Relaxed structures from a DFT study of these cases:
- HfCl4 adsorbed on a full inhibitor layer of butylamine (bound by BuNH2 → C4H10N* + ½ H2; 6.1 per nm²) on bare Cu(111)
- the reaction HfCl4 → HfCl3* + Cl* at a full inhibitor layer of butylamine (bound by BuNH2 → C4H10N* + ½ H2; 6.1 per nm²) on bare Cu(111)
- the reaction [C4H10N]* + HfCl4 → Cl* + [C4H10N]HfCl3 at a full inhibitor layer of butylamine (bound by BuNH2 → C4H10N* + ½ H2; 6.1 per nm²) on bare Cu(111)
- HfCl4 adsorbed on a full inhibitor layer of butylamine (bound by BuNH2 → C4H10N* + ½ H2; 6.1 per nm²), less one molecule per cell, on bare Cu(111)
- the reaction [C4H10N]* + HfCl4 → Cl* + [C4H10N]HfCl3 at a full inhibitor layer of butylamine (bound by BuNH2 → C4H10N* + ½ H2; 6.1 per nm²), less one molecule per cell, on bare Cu(111)

They can include metastable forms and reference structures, such as a clean host or a free molecule. Learned potentials proposed many of the starting structures, and made any amorphous part.

A slab (C32Cl4Cu108H80HfN8), relaxed in r2SCAN+rVV10 with the first 54 atoms held:
233
Lattice="13.0813 0 0 -6.5407 11.3288 0 0 0 32.5" pbc="T T F"
Cu 2.907 0 6
Cu 7.267 0 6
Cu 11.628 0 6
Cu 0.727 1.259 6
Cu 5.087 1.259 6
Cu 9.448 1.259 6
Cu -1.454 2.518 6
Cu 2.907 2.518 6
Cu 7.267 2.518 6
Cu 0.727 3.776 6
Cu 5.087 3.776 6
Cu 9.448 3.776 6
Cu -1.454 5.035 6
Cu 2.907 5.035 6
Cu 7.267 5.035 6
Cu -3.634 6.294 6
Cu 0.727 6.294 6
Cu 5.087 6.294 6
Cu -1.454 7.553 6
Cu 2.907 7.553 6
Cu 7.267 7.553 6
Cu -3.634 8.811 6
Cu 0.727 8.811 6
Cu 5.087 8.811 6
Cu -5.814 10.07 6
Cu -1.453 10.07 6
Cu 2.907 10.07 6
Cu 1.454 0 8.056
Cu 5.814 0 8.056
Cu 10.174 0 8.056
Cu -0.727 1.259 8.056
Cu 3.634 1.259 8.056
Cu 7.994 1.259 8.056
Cu 1.454 2.518 8.056
Cu 5.814 2.518 8.056
Cu 10.174 2.518 8.056
Cu -0.727 3.776 8.056
Cu 3.634 3.776 8.056
Cu 7.994 3.776 8.056
Cu -2.907 5.035 8.056
Cu 1.454 5.035 8.056
Cu 5.814 5.035 8.056
Cu -0.727 6.294 8.056
Cu 3.634 6.294 8.056
Cu 7.994 6.294 8.056
Cu -2.907 7.553 8.056
Cu 1.454 7.553 8.056
Cu 5.814 7.553 8.056
Cu -5.087 8.811 8.056
Cu -0.727 8.811 8.056
Cu 3.634 8.811 8.056
Cu -2.907 10.07 8.056
Cu 1.454 10.07 8.056
Cu 5.814 10.07 8.056
Cu 4.329 0.02 10.125
Cu 8.699 0.01 10.144
Cu 13.049 0.022 10.124
Cu 2.165 1.237 10.078
Cu 6.532 1.233 10.083
Cu 10.89 1.24 10.083
Cu 0.031 2.511 10.128
Cu 4.393 2.502 10.123
Cu 8.756 2.5 10.124
Cu 2.154 3.793 10.125
Cu 6.516 3.791 10.124
Cu 10.879 3.8 10.128
Cu -0.005 5.027 10.101
Cu 4.349 5.009 10.079
Cu 8.709 5.011 10.078
Cu -2.154 6.28 10.124
Cu 2.201 6.265 10.109
Cu 6.574 6.276 10.125
Cu -0.036 7.556 10.109
Cu 4.361 7.564 10.082
Cu 8.691 7.573 10.123
Cu -2.197 8.788 10.079
Cu 2.176 8.804 10.056
Cu 6.523 8.791 10.083
Cu -4.335 10.056 10.123
Cu 0.009 10.076 10.082
Cu 4.38 10.056 10.143
Cu 2.899 2.51 12.001
Cu 7.263 2.489 12.001
Cu 11.626 2.515 12.012
Cu 5.077 6.285 11.998
Cu 9.444 6.282 12
Cu -1.456 10.056 11.998
Cu 7.246 10.053 12.001
Cu 0.766 6.362 12.066
Cu 2.907 7.57 12.107
Cu 0.741 8.819 12.107
Cu 2.867 10.002 12.072
Cu 2.917 0.013 12.235
Cu 11.63 0.003 12.235
Cu 0.727 1.286 12.24
Cu 5.094 1.274 12.242
Cu 9.45 1.26 12.238
Cu 0.744 3.812 12.247
Cu 5.1 3.786 12.244
Cu 9.469 3.787 12.24
Cu -1.432 5.069 12.244
Cu 2.918 5.082 12.246
Cu 7.274 5.051 12.235
Cu -1.42 7.583 12.245
Cu 7.277 7.566 12.241
Cu -3.632 8.829 12.243
Cu 5.066 8.811 12.266
Cu 0.736 11.308 12.266
N 1.785 0.572 13.774
N 6.127 0.573 13.792
N 10.502 0.562 13.781
N 8.322 4.343 13.774
N 3.967 4.352 13.783
N -0.315 4.493 13.795
N -2.578 8.123 13.78
N 6.157 8.115 13.791
H 7.843 3.54 14.168
H 3.466 3.561 14.173
H -3.025 7.3 14.169
H 5.69 7.312 14.197
H -5.222 11.092 14.17
H -0.886 11.1 14.193
H 3.503 11.095 14.222
H -0.765 3.727 14.285
H 1.307 5.565 14.647
H 12.107 1.565 14.731
H 10.575 2.451 14.736
H -0.226 6.428 14.668
C 11.016 1.445 14.84
H 3.362 1.506 14.841
H 7.718 1.537 14.805
H 5.526 5.324 14.83
H 9.884 5.295 14.844
C 0.224 5.431 14.799
H -2.518 9.953 14.843
H 6.206 9.974 14.805
C 2.268 1.387 14.901
C 6.631 1.384 14.911
H 1.83 2.398 14.85
H 6.163 2.382 14.897
C 4.439 5.165 14.915
C 8.791 5.162 14.904
H 3.965 6.161 14.899
H 8.341 6.167 14.857
C -2.105 8.933 14.915
H -1.007 9.027 14.89
C 6.618 8.957 14.907
H 7.716 9.049 14.883
C 1.901 0.75 16.231
C 6.347 0.714 16.246
C 10.714 0.914 16.23
H 4.578 3.479 16.221
C 4.134 4.483 16.239
C 8.437 4.513 16.232
C -0.028 4.95 16.216
H -3.62 8.189 16.226
C -2.529 8.315 16.238
C 6.192 8.375 16.246
H 5.266 0.525 16.315
H 0.809 0.634 16.273
H 9.628 0.79 16.338
H 8.883 3.509 16.261
H 0.413 3.95 16.337
H 3.048 4.334 16.313
H 7.349 4.362 16.267
H -2.107 7.302 16.302
H 6.565 7.344 16.31
H 5.095 8.309 16.269
H -4.226 11.061 16.255
H 0.292 11.057 16.257
H 4.606 11.237 16.331
H -1.11 4.825 16.364
H 1.607 6.006 17.133
H -0.756 1.938 17.224
H 10.814 2.817 17.229
H 0.092 6.882 17.156
C 11.242 1.814 17.34
C 0.527 5.884 17.284
H 3.47 1.63 17.407
H 7.877 1.681 17.409
H 1.98 2.543 17.414
H 6.344 2.518 17.415
H 5.709 5.402 17.376
H -3.116 5.459 17.412
H 8.436 6.306 17.418
H -5.308 9.263 17.4
H -2.52 10.133 17.382
H 6.291 10.185 17.406
C 2.379 1.524 17.451
C 6.794 1.521 17.457
C 4.63 5.23 17.469
C 8.88 5.305 17.454
H 4.171 6.226 17.51
C -2.129 9.113 17.471
H -1.038 9.213 17.511
C 6.684 9.164 17.452
Cl 2.391 9.142 18.082
C 10.93 1.271 18.726
H 4.76 3.464 18.725
C 0.253 5.372 18.691
H -3.724 8.337 18.723
C 1.978 0.867 18.766
C 6.434 0.852 18.777
H 8.978 3.639 18.843
H 0.689 4.38 18.841
C 4.343 4.474 18.76
H 7.431 4.485 18.85
C 8.513 4.626 18.767
H 5.202 8.43 18.847
C -2.641 8.481 18.759
C 6.289 8.523 18.775
H -4.16 11.182 18.841
H 0.341 11.184 18.836
H 11.37 0.28 18.867
H 5.352 0.722 18.876
H 0.89 0.795 18.852
H 9.851 1.17 18.873
H 3.266 4.379 18.929
H -0.822 5.288 18.878
H -2.185 7.5 18.924
H 6.702 7.514 18.868
H 11.314 1.922 19.515
H 0.669 6.032 19.458
H 2.344 1.436 19.623
H 6.783 1.434 19.634
H 4.771 4.981 19.626
H 8.839 5.216 19.626
H -2.415 9.101 19.628
H 6.638 9.109 19.628
Hf 2.273 8.958 20.385
Cl 3.35 7.048 21.078
Cl 0.079 8.818 21.054
Cl 3.241 10.76 21.434

A slab (C32Cl4Cu108H80HfN8), relaxed in r2SCAN+rVV10 with the first 54 atoms held:
233
Lattice="13.0813 0 0 -6.5407 11.3288 0 0 0 32.5" pbc="T T F"
Cu 2.907 0 6
Cu 7.267 0 6
Cu 11.628 0 6
Cu 0.727 1.259 6
Cu 5.087 1.259 6
Cu 9.448 1.259 6
Cu -1.454 2.518 6
Cu 2.907 2.518 6
Cu 7.267 2.518 6
Cu 0.727 3.776 6
Cu 5.087 3.776 6
Cu 9.448 3.776 6
Cu -1.454 5.035 6
Cu 2.907 5.035 6
Cu 7.267 5.035 6
Cu -3.634 6.294 6
Cu 0.727 6.294 6
Cu 5.087 6.294 6
Cu -1.454 7.553 6
Cu 2.907 7.553 6
Cu 7.267 7.553 6
Cu -3.634 8.811 6
Cu 0.727 8.811 6
Cu 5.087 8.811 6
Cu -5.814 10.07 6
Cu -1.453 10.07 6
Cu 2.907 10.07 6
Cu 1.454 0 8.056
Cu 5.814 0 8.056
Cu 10.174 0 8.056
Cu -0.727 1.259 8.056
Cu 3.634 1.259 8.056
Cu 7.994 1.259 8.056
Cu 1.454 2.518 8.056
Cu 5.814 2.518 8.056
Cu 10.174 2.518 8.056
Cu -0.727 3.776 8.056
Cu 3.634 3.776 8.056
Cu 7.994 3.776 8.056
Cu -2.907 5.035 8.056
Cu 1.454 5.035 8.056
Cu 5.814 5.035 8.056
Cu -0.727 6.294 8.056
Cu 3.634 6.294 8.056
Cu 7.994 6.294 8.056
Cu -2.907 7.553 8.056
Cu 1.454 7.553 8.056
Cu 5.814 7.553 8.056
Cu -5.087 8.811 8.056
Cu -0.727 8.811 8.056
Cu 3.634 8.811 8.056
Cu -2.907 10.07 8.056
Cu 1.454 10.07 8.056
Cu 5.814 10.07 8.056
Cu 4.335 0.018 10.106
Cu 8.701 0.005 10.135
Cu 2.174 1.244 10.076
Cu 6.535 1.24 10.065
Cu 10.889 1.232 10.081
Cu 0.004 2.538 10.073
Cu 4.362 2.508 10.149
Cu 8.761 2.502 10.114
Cu 6.51 3.789 10.113
Cu 10.872 3.806 10.126
Cu 0.001 5.026 10.098
Cu 4.346 5.011 10.076
Cu 8.706 5.012 10.075
Cu -2.153 6.28 10.115
Cu 2.201 6.251 10.107
Cu 6.57 6.28 10.117
Cu -0.032 7.549 10.106
Cu 4.362 7.567 10.081
Cu 8.694 7.576 10.111
Cu -2.197 8.787 10.075
Cu 2.175 8.797 10.05
Cu 6.528 8.798 10.094
Cu 0.011 10.073 10.078
Cu 4.379 10.052 10.148
Cu 6.497 11.319 10.099
Cu 2.17 3.756 10.179
Cu -4.334 10.066 10.159
Cu 0.644 1.267 12.045
Cu 7.283 2.502 11.987
Cu 11.599 2.522 12.005
Cu -3.635 6.296 11.989
Cu 5.073 6.293 11.996
Cu -1.453 10.054 11.987
Cu 2.839 2.44 12.149
Cu 0.766 6.345 12.069
Cu 2.907 7.554 12.103
Cu 0.746 8.803 12.1
Cu 2.874 9.988 12.061
Cu -5.833 10.113 12.064
Cu 5.175 1.266 12.158
Cu 9.446 1.265 12.216
Cu 0.709 3.791 12.234
Cu 5.114 3.798 12.221
Cu -1.447 5.077 12.237
Cu 7.27 5.07 12.216
Cu -1.417 7.575 12.237
Cu 7.283 7.587 12.209
Cu 11.616 0.005 12.287
Cu 9.456 3.804 12.255
Cu 2.912 5.054 12.253
Cu -3.627 8.837 12.254
Cu 5.068 8.816 12.286
Cu -3.673 11.31 12.26
Cu 0.757 11.284 12.252
N 10.422 0.546 13.794
N 6.165 0.577 13.767
N 2.915 1.262 13.774
N 3.99 4.338 13.769
N 8.297 4.394 13.773
N -0.361 4.457 13.777
N -2.548 8.125 13.774
N 6.207 8.141 13.778
H 3.554 3.497 14.136
H 3.856 1.279 14.165
H 7.807 3.602 14.174
H -0.828 3.674 14.224
H -3.02 7.321 14.174
H 5.783 7.319 14.195
H -0.883 11.127 14.175
H 3.369 11.089 14.189
H 1 0.992 14.599
H 7.729 1.66 14.681
H -0.149 6.353 14.704
H 6.556 10.013 14.693
H 11.852 1.756 14.756
C 0.193 5.316 14.84
H 1.292 5.344 14.774
H 8.297 6.259 14.786
H -0.94 9.057 14.795
C 6.681 1.39 14.879
C 10.81 1.435 14.899
C 1.961 1.455 14.872
H 10.197 2.351 14.895
C 4.414 5.16 14.913
H 5.502 5.33 14.87
C 8.729 5.251 14.891
H 9.825 5.364 14.875
H 3.933 6.15 14.876
C -2.03 8.929 14.894
C 6.767 8.948 14.875
H 7.864 8.853 14.905
H -2.479 9.934 14.874
H 6.116 2.335 14.964
H 1.744 2.527 15.021
H -4.066 11.107 16.123
H 0.683 11.072 16.148
C 6.595 0.643 16.202
C 2.472 0.874 16.183
H 2.989 4.273 16.241
C 4.068 4.481 16.23
H 7.221 4.516 16.225
C 8.31 4.66 16.228
C -0.214 4.808 16.212
H -1.895 7.269 16.239
C -2.338 8.274 16.231
C 6.192 8.521 16.216
H 5.106 8.688 16.216
H 5.565 0.287 16.327
H 9.668 0.343 16.348
C 10.682 0.76 16.255
H 3.52 1.183 16.31
H 4.568 3.503 16.263
H 8.748 3.658 16.31
H 0.113 3.763 16.3
H -1.311 4.79 16.278
H 6.336 7.436 16.322
H -3.424 8.129 16.303
H 4.829 11.233 16.298
H 0.634 1.051 17.285
H 8.028 1.779 17.34
H -1.143 2.147 17.32
H 1.45 5.643 17.288
H 0.019 6.646 17.312
H 6.678 10.303 17.315
C 1.685 1.336 17.401
C 6.977 1.48 17.415
C 10.944 1.702 17.423
H 1.702 2.432 17.437
H 6.399 2.412 17.408
H 10.241 2.541 17.375
H 5.516 5.501 17.45
C 8.712 5.489 17.441
C 0.358 5.606 17.375
H 9.795 5.66 17.42
H 3.935 6.252 17.447
H 8.25 6.481 17.372
H -5.165 9.07 17.375
C -1.851 9.062 17.439
H -0.764 9.193 17.376
C 6.83 9.223 17.406
H -2.28 10.069 17.406
C 4.442 5.28 17.47
Cl 2.208 8.613 18.485
C 6.747 0.747 18.729
C 2.232 0.779 18.709
C -0.034 5.009 18.72
C 6.28 8.736 18.74
H -4.327 11.015 18.71
H 5.694 0.476 18.848
C 10.821 1.008 18.771
H 4.6 3.57 18.796
H 0.332 3.982 18.813
H 3.02 4.351 18.82
C 4.095 4.54 18.755
H 7.247 4.662 18.817
C 8.326 4.831 18.76
H -1.122 4.978 18.834
H -3.301 8.274 18.85
C -2.217 8.402 18.762
H 5.199 8.892 18.786
H 0.786 11.15 18.759
H 11.544 0.191 18.859
H 9.823 0.579 18.894
H 3.269 1.093 18.857
H 8.814 3.859 18.872
H -1.763 7.411 18.851
H 6.46 7.665 18.874
H 1.653 1.125 19.568
H 7.04 1.354 19.589
H 10.993 1.696 19.602
H 4.39 5.106 19.641
H 8.613 5.45 19.613
H 0.369 5.584 19.557
H -1.883 8.998 19.614
H 6.733 9.261 19.584
Hf 2.294 8.623 20.792
Cl 4.085 7.377 21.522
Cl 0.349 7.731 21.64
Cl 2.52 10.769 21.584

A slab (C32Cl4Cu108H80HfN8), relaxed in r2SCAN+rVV10 with the first 54 atoms held:
233
Lattice="13.0813 0 0 -6.5407 11.3288 0 0 0 32.5" pbc="T T F"
Cu 2.907 0 6
Cu 7.267 0 6
Cu 11.628 0 6
Cu 0.727 1.259 6
Cu 5.087 1.259 6
Cu 9.448 1.259 6
Cu -1.454 2.518 6
Cu 2.907 2.518 6
Cu 7.267 2.518 6
Cu 0.727 3.776 6
Cu 5.087 3.776 6
Cu 9.448 3.776 6
Cu -1.454 5.035 6
Cu 2.907 5.035 6
Cu 7.267 5.035 6
Cu -3.634 6.294 6
Cu 0.727 6.294 6
Cu 5.087 6.294 6
Cu -1.454 7.553 6
Cu 2.907 7.553 6
Cu 7.267 7.553 6
Cu -3.634 8.811 6
Cu 0.727 8.811 6
Cu 5.087 8.811 6
Cu -5.814 10.07 6
Cu -1.453 10.07 6
Cu 2.907 10.07 6
Cu 1.454 0 8.056
Cu 5.814 0 8.056
Cu 10.174 0 8.056
Cu -0.727 1.259 8.056
Cu 3.634 1.259 8.056
Cu 7.994 1.259 8.056
Cu 1.454 2.518 8.056
Cu 5.814 2.518 8.056
Cu 10.174 2.518 8.056
Cu -0.727 3.776 8.056
Cu 3.634 3.776 8.056
Cu 7.994 3.776 8.056
Cu -2.907 5.035 8.056
Cu 1.454 5.035 8.056
Cu 5.814 5.035 8.056
Cu -0.727 6.294 8.056
Cu 3.634 6.294 8.056
Cu 7.994 6.294 8.056
Cu -2.907 7.553 8.056
Cu 1.454 7.553 8.056
Cu 5.814 7.553 8.056
Cu -5.087 8.811 8.056
Cu -0.727 8.811 8.056
Cu 3.634 8.811 8.056
Cu -2.907 10.07 8.056
Cu 1.454 10.07 8.056
Cu 5.814 10.07 8.056
Cu -0.002 0.022 10.118
Cu 4.323 0.005 10.097
Cu 2.167 1.242 10.087
Cu 6.526 1.225 10.065
Cu 10.907 1.241 10.08
Cu 4.377 2.513 10.09
Cu 8.724 2.524 10.054
Cu 2.156 3.808 10.14
Cu 6.499 3.795 10.098
Cu 10.895 3.76 10.146
Cu 0.001 5.023 10.099
Cu 4.335 5.027 10.107
Cu 8.712 5.006 10.076
Cu -2.156 6.266 10.114
Cu 2.206 6.274 10.142
Cu 6.548 6.26 10.106
Cu -0.033 7.547 10.148
Cu 4.364 7.574 10.095
Cu 8.71 7.553 10.059
Cu -2.2 8.772 10.084
Cu 2.167 8.806 10.102
Cu 6.5 8.806 10.091
Cu -4.347 10.047 10.119
Cu 0.011 10.048 10.104
Cu 2.145 11.299 10.094
Cu 0.026 2.518 10.162
Cu 4.384 10.075 10.198
Cu 9.37 1.267 11.992
Cu 2.906 2.544 12.005
Cu 7.23 2.516 11.969
Cu 9.423 6.267 11.986
Cu -1.493 10.028 11.989
Cu 7.225 10.011 12.04
Cu 5.038 1.306 12.146
Cu 11.616 2.489 12.118
Cu 0.787 6.32 12.094
Cu 5.113 6.337 12.052
Cu 2.933 7.592 12.135
Cu 7.251 7.554 12.071
Cu 2.887 10.074 12.137
Cu 7.185 0.017 12.218
Cu 11.679 0.033 12.242
Cu 5.099 3.799 12.199
Cu 9.439 3.758 12.212
Cu -1.439 5.055 12.187
Cu 7.267 5.074 12.233
Cu -3.687 8.78 12.209
Cu 0.723 8.797 12.189
Cu -3.617 11.289 12.201
Cu 0.826 1.275 12.253
Cu 0.801 3.838 12.281
Cu -1.47 7.553 12.278
Cu 2.98 5.119 12.414
Cu 5.068 8.829 12.42
N 5.914 0.57 13.705
N 11.525 1.393 13.738
N 8.275 4.242 13.737
N -0.434 4.342 13.731
N 1.916 0.496 13.785
N 4.126 4.243 13.846
N -2.77 7.949 13.758
H 10.549 1.349 14.001
H -0.919 3.508 14.055
H 7.743 3.458 14.102
H -3.232 7.104 14.085
H -1.128 11.103 14.089
H 3.586 3.465 14.211
H -5.18 11.076 14.192
H 5.27 7.426 14.319
Cl 2.459 11.17 14.252
N 5.14 8.425 14.481
Cl 0.584 8.637 14.529
H 0.287 6.115 14.6
H 3.573 1.421 14.708
H 7.412 1.685 14.681
H 7.21 8.811 14.731
C 6.375 1.371 14.848
H 5.96 4.699 14.817
H 9.842 5.194 14.785
H -1.873 9.563 14.757
C 2.502 1.272 14.899
H 0.096 1.886 14.948
H 5.781 2.287 14.934
C 8.768 4.993 14.906
C -0.251 5.211 14.896
C -2.638 8.805 14.948
Hf 3.104 8.854 14.892
C 12.242 1.328 15.015
H 2.044 2.273 14.951
C 4.883 4.819 14.982
H 4.69 5.89 15.041
H 8.262 5.97 14.976
H -3.576 9.348 15.12
H 12.523 0.293 15.23
H -1.239 5.544 15.243
C 6.277 8.867 15.315
H 6.12 9.915 15.573
H 1.538 4.543 15.869
H -1.427 7.378 15.985
H 0.214 10.917 15.959
C 6.311 0.572 16.14
H 11.233 2.902 16.111
H 9.037 3.251 16.122
C 0.464 4.557 16.069
Cl 2.711 6.877 16.108
C 2.318 0.58 16.245
H 10.443 1.328 16.188
C 11.421 1.823 16.198
H 0.15 3.518 16.163
C 8.538 4.223 16.194
C -2.285 8.016 16.199
H -3.669 10.968 16.235
H 4.8 3.139 16.315
H 7.467 4.008 16.278
C 4.49 4.189 16.313
H 1.263 0.311 16.36
H 5.257 0.392 16.391
H 3.399 4.181 16.385
H 6.746 7.043 16.363
H -3.124 7.351 16.434
C 6.395 8.056 16.598
H 5.395 7.946 17.025
Cl 3.535 9.974 16.969
H 8.091 1.291 17.087
H 0.299 6.365 17.215
H -1.001 9.375 17.248
C 7.021 1.226 17.315
H -4.742 8.695 17.295
C 2.748 1.41 17.448
H 3.82 1.614 17.393
H 6.672 2.257 17.434
H 2.259 2.389 17.407
C 9.013 4.961 17.438
H 6.13 5.052 17.419
H 10.103 5.065 17.396
C 0.157 5.291 17.37
H 8.618 5.983 17.421
C -1.969 8.891 17.408
C 12.115 1.505 17.517
H 0.034 1.949 17.519
C 5.058 4.882 17.548
H -2.703 9.698 17.483
H 12.258 0.42 17.574
H -0.906 5.155 17.601
H 4.609 5.873 17.637
C 7.299 8.707 17.637
H 7.021 9.763 17.727
H 2.057 5.049 18.359
C 1.003 4.842 18.549
H 0.687 10.779 18.537
C 6.823 0.462 18.617
C 11.349 1.974 18.741
H 11.212 3.058 18.729
H 8.894 3.235 18.748
H 0.895 3.769 18.737
C 8.603 4.285 18.74
H -1.193 7.329 18.703
C -1.951 8.114 18.718
C 2.436 0.737 18.779
H 10.361 1.507 18.779
H 5.321 3.128 18.819
C 4.815 4.097 18.833
H 5.76 0.379 18.866
H 1.365 0.553 18.891
H 7.522 4.325 18.882
H -2.918 7.638 18.902
H -3.597 11.102 18.866
H 3.751 3.905 18.983
H 7.437 6.986 18.965
C 7.18 8.047 19.005
H 6.153 8.121 19.372
H 7.324 0.957 19.451
H 0.723 5.367 19.465
H 2.759 1.358 19.618
H 9.07 4.769 19.6
H -1.734 8.77 19.564
H 11.873 1.716 19.663
H 5.177 4.648 19.704
H 7.835 8.523 19.737

A slab (C32Cl4Cu108H80HfN8), relaxed in r2SCAN+rVV10 with the first 54 atoms held:
233
Lattice="13.0813 0 0 -6.5407 11.3288 0 0 0 32.5" pbc="T T F"
Cu 2.907 0 6
Cu 7.267 0 6
Cu 11.628 0 6
Cu 0.727 1.259 6
Cu 5.087 1.259 6
Cu 9.448 1.259 6
Cu -1.454 2.518 6
Cu 2.907 2.518 6
Cu 7.267 2.518 6
Cu 0.727 3.776 6
Cu 5.087 3.776 6
Cu 9.448 3.776 6
Cu -1.454 5.035 6
Cu 2.907 5.035 6
Cu 7.267 5.035 6
Cu -3.634 6.294 6
Cu 0.727 6.294 6
Cu 5.087 6.294 6
Cu -1.454 7.553 6
Cu 2.907 7.553 6
Cu 7.267 7.553 6
Cu -3.634 8.811 6
Cu 0.727 8.811 6
Cu 5.087 8.811 6
Cu -5.814 10.07 6
Cu -1.453 10.07 6
Cu 2.907 10.07 6
Cu 1.454 0 8.056
Cu 5.814 0 8.056
Cu 10.174 0 8.056
Cu -0.727 1.259 8.056
Cu 3.634 1.259 8.056
Cu 7.994 1.259 8.056
Cu 1.454 2.518 8.056
Cu 5.814 2.518 8.056
Cu 10.174 2.518 8.056
Cu -0.727 3.776 8.056
Cu 3.634 3.776 8.056
Cu 7.994 3.776 8.056
Cu -2.907 5.035 8.056
Cu 1.454 5.035 8.056
Cu 5.814 5.035 8.056
Cu -0.727 6.294 8.056
Cu 3.634 6.294 8.056
Cu 7.994 6.294 8.056
Cu -2.907 7.553 8.056
Cu 1.454 7.553 8.056
Cu 5.814 7.553 8.056
Cu -5.087 8.811 8.056
Cu -0.727 8.811 8.056
Cu 3.634 8.811 8.056
Cu -2.907 10.07 8.056
Cu 1.454 10.07 8.056
Cu 5.814 10.07 8.056
Cu 4.323 0.015 10.137
Cu 8.694 0.002 10.144
Cu 13.063 0.012 10.092
Cu 2.167 1.236 10.072
Cu 6.522 1.228 10.084
Cu 10.895 1.249 10.078
Cu 0.007 2.514 10.128
Cu 4.393 2.496 10.118
Cu 8.743 2.509 10.091
Cu -2.184 3.788 10.145
Cu 2.154 3.787 10.114
Cu 6.518 3.789 10.119
Cu -0.004 5.036 10.103
Cu 4.349 5.007 10.076
Cu 8.713 5.013 10.075
Cu -2.15 6.278 10.139
Cu 2.198 6.266 10.115
Cu 6.575 6.268 10.134
Cu -0.038 7.559 10.127
Cu 4.36 7.557 10.08
Cu 8.687 7.566 10.118
Cu -2.196 8.782 10.088
Cu 2.174 8.807 10.069
Cu 6.526 8.78 10.085
Cu 4.372 10.049 10.141
Cu -4.334 10.055 10.124
Cu 0.001 10.076 10.089
Cu 2.903 2.502 11.994
Cu 7.256 2.482 11.993
Cu 5.077 6.28 12
Cu 9.436 6.276 12.003
Cu 7.248 10.045 11.999
Cu -1.465 10.054 12.015
Cu 9.437 1.245 12.15
Cu 11.614 2.489 12.084
Cu 0.771 6.374 12.086
Cu 2.911 7.584 12.102
Cu 0.745 8.838 12.118
Cu 2.892 10.05 12.119
Cu 5.084 11.309 12.149
Cu 0.734 1.281 12.166
Cu 0.747 3.814 12.202
Cu 5.104 3.769 12.218
Cu 9.466 3.79 12.182
Cu 2.92 5.082 12.24
Cu -3.649 8.81 12.217
Cu 2.904 0 12.275
Cu 5.08 1.256 12.262
Cu 7.272 5.03 12.263
Cu -1.423 5.078 12.271
Cu 7.259 7.537 12.267
Cu -1.409 7.593 12.309
Cu 5.068 8.822 12.254
Cu 0.745 11.326 12.275
N 8.336 4.24 13.748
N 3.992 4.323 13.748
N 1.732 0.638 13.752
N 6.131 0.582 13.803
N -0.311 4.4 13.778
N -2.687 8.043 13.777
N 6.114 8.099 13.79
Cl 10.972 1.371 14.145
H 7.955 3.368 14.099
H -3.137 7.196 14.114
H -5.389 11.236 14.149
H 3.483 3.545 14.153
H -0.732 3.591 14.232
H 5.554 7.362 14.206
H -0.786 11.048 14.182
H 0.277 6.272 14.564
H 7.504 9.445 14.586
H -1.755 9.663 14.723
H 3.158 1.788 14.79
H 6.361 2.44 14.762
H 1.525 2.486 14.792
H 1.45 4.992 14.818
C 0.37 5.203 14.812
H 5.574 5.309 14.751
C 2.089 1.542 14.859
C 8.899 4.946 14.911
H 9.999 4.904 14.897
C 4.492 5.143 14.866
H 8.611 6.005 14.859
H 4.006 6.129 14.856
C 6.562 8.965 14.887
C 6.588 1.381 14.952
C -2.499 8.894 14.958
H 7.679 1.295 15.08
H 5.835 9.773 15.079
H -3.428 9.436 15.193
Cl 2.707 8.45 15.562
H 10.451 0.092 16.05
H 7.598 7.461 16.013
H -1.044 7.746 16.049
H 4.821 1.088 16.138
H 0.782 0.509 16.195
C 1.815 0.884 16.2
C 5.905 0.942 16.24
H 8.584 3.275 16.208
H 3.15 4.227 16.248
C 8.385 4.355 16.214
C 4.216 4.484 16.207
H 7.294 4.469 16.241
C -0.182 4.94 16.205
H -1.229 5.258 16.249
C -2.069 8.11 16.189
C 6.792 8.189 16.175
H 2.467 0.007 16.289
H 4.762 3.534 16.263
H -2.705 7.22 16.269
H -0.183 3.854 16.378
H 5.89 7.604 16.395
H -0.481 11.191 16.356
H -5.143 9.747 17.099
N 3.813 11.306 17.064
H 1.684 5.422 17.159
H 0.511 6.714 17.208
H 10.412 2.063 17.284
H 1.327 2.634 17.349
H 6.413 2.728 17.336
C 0.619 5.628 17.306
H 4.027 6.32 17.281
C 2.016 1.785 17.408
H 3.022 2.213 17.377
C 4.561 5.371 17.394
H 5.627 5.623 17.366
H 8.889 6.062 17.407
C 7.12 9.078 17.367
H -1.511 9.776 17.431
C 6.416 1.645 17.492
H 10.076 4.777 17.47
C 8.998 4.976 17.461
C -2.184 8.917 17.477
H -3.194 9.331 17.543
H 11.938 1.249 17.602
H 7.465 1.367 17.647
Hf 3.018 9.581 17.573
H 6.265 9.731 17.577
C 10.851 1.166 17.743
H 8.458 7.792 18.478
C 7.5 8.294 18.614
C 1.818 1.044 18.724
C 5.599 1.318 18.736
H 4.587 1.714 18.652
C 4.218 4.756 18.742
C 0.205 5.185 18.702
H -0.858 7.747 18.731
C -1.886 8.107 18.73
Cl 0.996 9.907 18.662
H 2.528 0.217 18.816
H 0.812 0.619 18.792
H 8.47 3.39 18.849
H 0.406 4.121 18.849
H 3.162 4.475 18.79
C 8.371 4.475 18.755
H 7.304 4.711 18.792
H -2.541 7.235 18.802
H 6.756 7.53 18.847
H 5.516 0.243 18.889
H 4.808 3.857 18.927
H -0.864 5.342 18.866
C 10.525 1.142 19.226
Cl 4.23 8.487 19.238
H 9.435 1.135 19.352
H 10.869 3.251 19.434
H 0.744 5.737 19.476
H 7.592 8.946 19.486
H 1.964 1.703 19.583
H 6.051 1.748 19.634
H 8.842 4.931 19.629
H 4.412 5.458 19.555
H -2.026 8.706 19.633
H 10.899 0.209 19.67
H -0.865 2.255 19.941
C 11.124 2.33 19.969
C 10.645 2.424 21.409
H 9.56 2.55 21.449
H 11.099 3.27 21.927
H 10.892 1.517 21.966
